Relaxed crystal structures

ScIn3S6 (R3), relaxed in r2SCAN:
{"group": "R3", "cell": {"a": 6.57, "c": 17.694}, "sites": [["Sc", "3a", 0, 0, 0], ["In", "3a", 0, 0, 0.2049], ["In", "3a", 0, 0, 0.4971], ["In", "3a", 0, 0, 0.7025], ["S", "9b", 0.0022, 0.701, 0.0978], ["S", "9b", 0.0077, 0.3085, 0.5984]]}

ScIn3S6 (I41/amd), relaxed in r2SCAN:
{"group": "I4_1/amd", "origin": 2, "cell": {"a": 7.581, "c": 33.023}, "sites": [["Sc", "8c", 0, 0, 0], ["In", "8e", 0, 0.25, 0.2045], ["In", "16h", 0, 0.9808, 0.3321], ["S", "16h", 0, 0.9889, 0.25], ["S", "16h", 0, 0.0095, 0.0775], ["S", "16h", 0, 0.0223, 0.413]]}

Cu2InBS4 (I-4), relaxed in r2SCANh:
{"group": "I-4", "cell": {"a": 5.227, "c": 10.225}, "sites": [["Cu", "2a", 0, 0, 0], ["Cu", "2c", 0, 0.5, 0.25], ["In", "2b", 0, 0, 0.5], ["B", "2d", 0, 0.5, 0.75], ["S", "8g", 0.2029, 0.2676, 0.8566]]}

In2SeS2 (I41md), relaxed in r2SCAN:
{"group": "I4_1md", "cell": {"a": 7.404, "c": 11.405}, "sites": [["In", "8b", 0, 0.233, 0], ["Se", "4a", 0, 0, 0.6114], ["S", "8b", 0, 0.2533, 0.217]]}

In2SeS2 (Cc), relaxed in r2SCAN:
{"group": "Cc", "cell": {"a": 12.111, "b": 7.093, "c": 7.597, "beta": 121.13}, "sites": [["In", "4a", 0, 0.0715, 0], ["In", "4a", 0.3419, 0.0925, 0.0094], ["S", "4a", 0.1375, 0.0926, 0.3865], ["S", "4a", 0.4748, 0.0857, 0.3951], ["Se", "4a", 0.7836, 0.0859, 0.3474]]}

In2SeS2 (Cc), relaxed in r2SCAN:
{"group": "Cc", "cell": {"a": 12.302, "b": 7.14, "c": 7.52, "beta": 123.88}, "sites": [["In", "4a", 0.98, 0.0742, 0.94], ["In", "4a", 0.338, 0.0755, 0.0182], ["S", "4a", 0.1338, 0.0999, 0.3783], ["S", "4a", 0.4814, 0.067, 0.4208], ["Se", "4a", 0.8021, 0.068, 0.4845]]}
